Relaxed structures: I4/mmm Sr3Ti2O7(001) on Fm-3m KCl(100)

5 cells of Sr3Ti2O7(001) on 4 of KCl(100), with [120] along [011]; the film is strained by +1.3% and +1.3% in the plane and −0.6% along its normal. The learned potential PET-MAD placed the film on the substrate, for up to three pairs of terminations. DFT then relaxed up to 6 Å on each side of the interface, with the rest of the substrate held and the rest of the film rigid, and the same atoms of each slab alone.

The interface (24 Cl, 24 K, 70 O, 30 Sr and 20 Ti atoms), relaxed in r2SCAN+rVV10:
168
Lattice="8.8252 0 0 0 8.8252 0 0 0 50.4" pbc="T T F"
Cl 4.41 0.002 7.023
Cl 8.823 0.002 7.023
K 2.205 2.208 7.049
K 6.618 2.208 7.049
Cl 4.41 4.414 7.023
Cl 8.823 4.414 7.023
K 2.205 6.621 7.049
K 6.618 6.621 7.049
K 0.007 0.005 10.141
K 4.42 0.005 10.141
Cl 2.209 2.209 10.141
Cl 6.621 2.209 10.141
K 0.007 4.418 10.141
K 4.42 4.418 10.141
Cl 2.209 6.622 10.141
Cl 6.621 6.622 10.141
Cl 0 0 13.265
Cl 4.413 0 13.265
K 2.206 2.206 13.265
K 6.619 2.206 13.265
Cl 0 4.413 13.265
Cl 4.413 4.413 13.265
K 2.206 6.619 13.265
K 6.619 6.619 13.265
K 0 0 16.386
K 4.413 0 16.386
Cl 2.206 2.206 16.386
Cl 6.619 2.206 16.386
K 0 4.413 16.386
K 4.413 4.413 16.386
Cl 2.206 6.619 16.386
Cl 6.619 6.619 16.386
Cl 4.415 0.005 19.443
Cl 0.001 0.006 19.528
K 2.192 2.236 19.511
K 6.642 2.228 19.509
Cl 0 4.419 19.51
Cl 4.417 4.419 19.528
K 2.185 6.607 19.512
K 6.637 6.604 19.509
K 4.406 8.816 22.414
Cl 6.729 2.151 22.625
Cl 2.28 2.334 22.618
Cl 6.553 6.523 22.627
Cl 2.091 6.703 22.623
K 8.817 0.02 22.67
K 0.006 4.436 22.74
K 4.441 4.398 22.673
O 1.695 0.856 25.541
O 5.181 2.81 25.535
O 0.005 4.495 25.462
O 3.641 6.209 25.541
O 7.12 8.141 25.535
Sr 7.887 1.879 25.718
Sr 2.638 3.566 25.725
Sr 6.21 5.476 25.712
Sr 0.974 7.132 25.72
Sr 4.427 0.111 25.845
Ti 1.75 0.969 27.426
O 0.871 2.733 27.429
Ti 5.295 2.783 27.424
O 7.055 3.64 27.426
Ti 0.013 4.513 27.408
O 1.774 5.373 27.428
Ti 3.562 6.255 27.428
O 7.963 6.278 27.424
Ti 7.103 8.06 27.426
O 0.001 0.093 27.538
O 6.175 1 27.459
O 3.509 1.851 27.46
O 4.415 4.507 27.538
O 5.32 7.163 27.465
O 2.662 8.015 27.465
Sr 4.421 0.1 29.437
O 1.772 0.976 29.416
Sr 7.941 1.861 29.425
O 5.299 2.734 29.414
Sr 2.658 3.619 29.426
O 0.001 4.505 29.382
Sr 6.185 5.404 29.426
O 3.53 6.275 29.417
Sr 0.902 7.16 29.426
O 7.056 8.032 29.415
O 0.004 0.094 31.339
O 6.181 0.976 31.339
O 3.534 1.859 31.339
O 0.885 2.741 31.339
O 7.064 3.624 31.339
O 4.415 4.506 31.339
O 1.769 5.389 31.339
O 7.945 6.271 31.339
O 5.299 7.154 31.339
O 2.65 8.036 31.339
Ti 1.771 0.978 31.37
Ti 5.301 2.743 31.37
Ti 0.006 4.508 31.37
Ti 3.536 6.273 31.37
Ti 7.066 8.038 31.37
Sr 4.418 0.095 33.112
Sr 7.948 1.86 33.112
Sr 2.653 3.625 33.112
Sr 6.183 5.39 33.112
Sr 0.888 7.155 33.112
O 1.769 0.977 33.312
O 5.299 2.742 33.312
O 0.004 4.507 33.312
O 3.534 6.272 33.312
O 7.064 8.037 33.312
O 4.416 0.092 35.584
O 7.946 1.857 35.584
O 2.651 3.622 35.584
O 6.181 5.387 35.584
O 0.886 7.152 35.584
Sr 1.771 0.978 35.784
Sr 5.301 2.743 35.784
Sr 0.006 4.508 35.784
Sr 3.536 6.273 35.784
Sr 7.066 8.038 35.784
Ti 4.418 0.095 37.526
Ti 7.948 1.86 37.526
Ti 2.653 3.625 37.526
Ti 6.183 5.39 37.526
Ti 0.888 7.155 37.526
O 0.003 0.093 37.558
O 6.181 0.976 37.557
O 3.533 1.858 37.558
O 0.886 2.741 37.557
O 7.063 3.623 37.558
O 4.416 4.506 37.557
O 1.768 5.388 37.558
O 7.946 6.271 37.557
O 5.298 7.153 37.558
O 2.651 8.036 37.557
O 4.412 0.091 39.483
Sr 1.781 0.98 39.467
O 7.942 1.856 39.483
Sr 5.311 2.745 39.467
O 2.647 3.621 39.483
Sr 0.016 4.51 39.467
O 6.177 5.386 39.483
Sr 3.546 6.275 39.467
O 0.882 7.151 39.483
Sr 7.076 8.04 39.467
O 0.007 0.093 41.436
O 6.18 0.973 41.437
O 3.537 1.858 41.436
O 0.885 2.738 41.437
O 7.067 3.623 41.436
O 4.415 4.503 41.437
O 1.772 5.388 41.436
O 7.945 6.268 41.437
O 5.302 7.153 41.436
O 2.65 8.033 41.437
Ti 4.438 0.105 41.478
Ti 7.968 1.87 41.478
Ti 2.673 3.635 41.478
Ti 6.203 5.4 41.478
Ti 0.908 7.165 41.478
Sr 1.789 0.985 43.147
Sr 5.319 2.75 43.147
Sr 0.024 4.515 43.147
Sr 3.554 6.28 43.147
Sr 7.084 8.045 43.147
O 4.408 0.086 43.369
O 7.938 1.851 43.369
O 2.643 3.616 43.369
O 6.173 5.381 43.369
O 0.878 7.146 43.369

The strained slab of I4/mmm Sr3Ti2O7(001) alone (70 O, 30 Sr and 20 Ti atoms), relaxed in r2SCAN+rVV10:
120
Lattice="8.8252 0 0 0 8.8252 0 0 0 32" pbc="T T F"
O 1.768 0.97 7.077
O 5.298 2.734 7.077
O 0.003 4.499 7.077
O 3.533 6.265 7.077
O 7.063 8.029 7.077
Sr 4.41 0.107 7.3
Sr 7.94 1.872 7.3
Sr 2.645 3.637 7.3
Sr 6.175 5.402 7.3
Sr 0.88 7.167 7.3
O 0 0.095 9.014
Ti 1.763 0.989 8.973
O 6.179 0.975 9.014
O 3.53 1.859 9.015
O 0.884 2.74 9.014
Ti 5.293 2.754 8.973
O 7.06 3.625 9.014
O 4.415 4.505 9.014
Ti 8.823 4.519 8.973
O 1.765 5.389 9.015
Ti 3.528 6.284 8.973
O 7.944 6.27 9.014
O 5.295 7.155 9.014
O 2.649 8.035 9.015
Ti 7.058 8.049 8.973
Sr 4.411 0.1 10.98
O 1.767 0.974 10.962
Sr 7.941 1.864 10.98
O 5.297 2.739 10.962
Sr 2.645 3.63 10.98
O 0.002 4.504 10.962
Sr 6.176 5.394 10.981
O 3.532 6.269 10.962
Sr 0.881 7.16 10.98
O 7.063 8.034 10.962
O 0.001 0.094 12.892
Ti 1.768 0.978 12.923
O 6.178 0.976 12.892
O 3.531 1.859 12.892
O 0.882 2.741 12.892
Ti 5.298 2.743 12.923
O 7.061 3.624 12.892
Ti 0.003 4.508 12.923
O 4.413 4.506 12.892
O 1.766 5.389 12.892
Ti 3.533 6.273 12.923
O 7.943 6.271 12.892
O 5.296 7.154 12.892
O 2.647 8.036 12.892
Ti 7.063 8.038 12.923
Sr 4.415 0.095 14.665
Sr 7.945 1.86 14.665
Sr 2.65 3.625 14.665
Sr 6.18 5.39 14.665
Sr 0.885 7.155 14.665
O 1.766 0.977 14.865
O 5.296 2.742 14.865
O 0.001 4.507 14.865
O 3.531 6.272 14.865
O 7.061 8.037 14.865
O 4.413 0.092 17.137
O 7.943 1.857 17.137
O 2.648 3.622 17.137
O 6.178 5.387 17.137
O 0.883 7.152 17.137
Sr 1.768 0.978 17.337
Sr 5.298 2.743 17.337
Sr 0.003 4.508 17.337
Sr 3.533 6.273 17.337
Sr 7.063 8.038 17.337
O 0 0.093 19.11
Ti 4.415 0.095 19.079
O 6.178 0.976 19.11
O 3.53 1.858 19.11
Ti 7.945 1.86 19.079
O 0.883 2.741 19.11
Ti 2.65 3.625 19.079
O 7.06 3.623 19.11
O 4.413 4.506 19.11
O 1.765 5.388 19.11
Ti 6.18 5.39 19.079
O 7.943 6.271 19.11
Ti 0.885 7.155 19.079
O 5.295 7.153 19.11
O 2.648 8.036 19.11
O 4.409 0.091 21.036
Sr 1.778 0.98 21.02
O 7.939 1.856 21.036
Sr 5.308 2.745 21.02
O 2.644 3.621 21.036
Sr 0.013 4.51 21.02
O 6.174 5.386 21.036
Sr 3.543 6.275 21.02
O 0.879 7.151 21.036
Sr 7.073 8.04 21.02
O 0.004 0.093 22.989
Ti 4.435 0.105 23.031
O 6.177 0.973 22.989
O 3.534 1.858 22.989
Ti 7.965 1.87 23.031
O 0.882 2.738 22.989
Ti 2.67 3.635 23.031
O 7.065 3.623 22.989
O 4.412 4.503 22.989
O 1.769 5.388 22.989
Ti 6.2 5.4 23.031
O 7.942 6.268 22.989
Ti 0.905 7.165 23.031
O 5.299 7.153 22.989
O 2.647 8.033 22.989
Sr 1.786 0.985 24.7
Sr 5.316 2.749 24.7
Sr 0.021 4.515 24.7
Sr 3.551 6.28 24.7
Sr 7.081 8.045 24.7
O 4.405 0.086 24.922
O 7.935 1.851 24.922
O 2.64 3.616 24.922
O 6.17 5.381 24.922
O 0.875 7.146 24.922
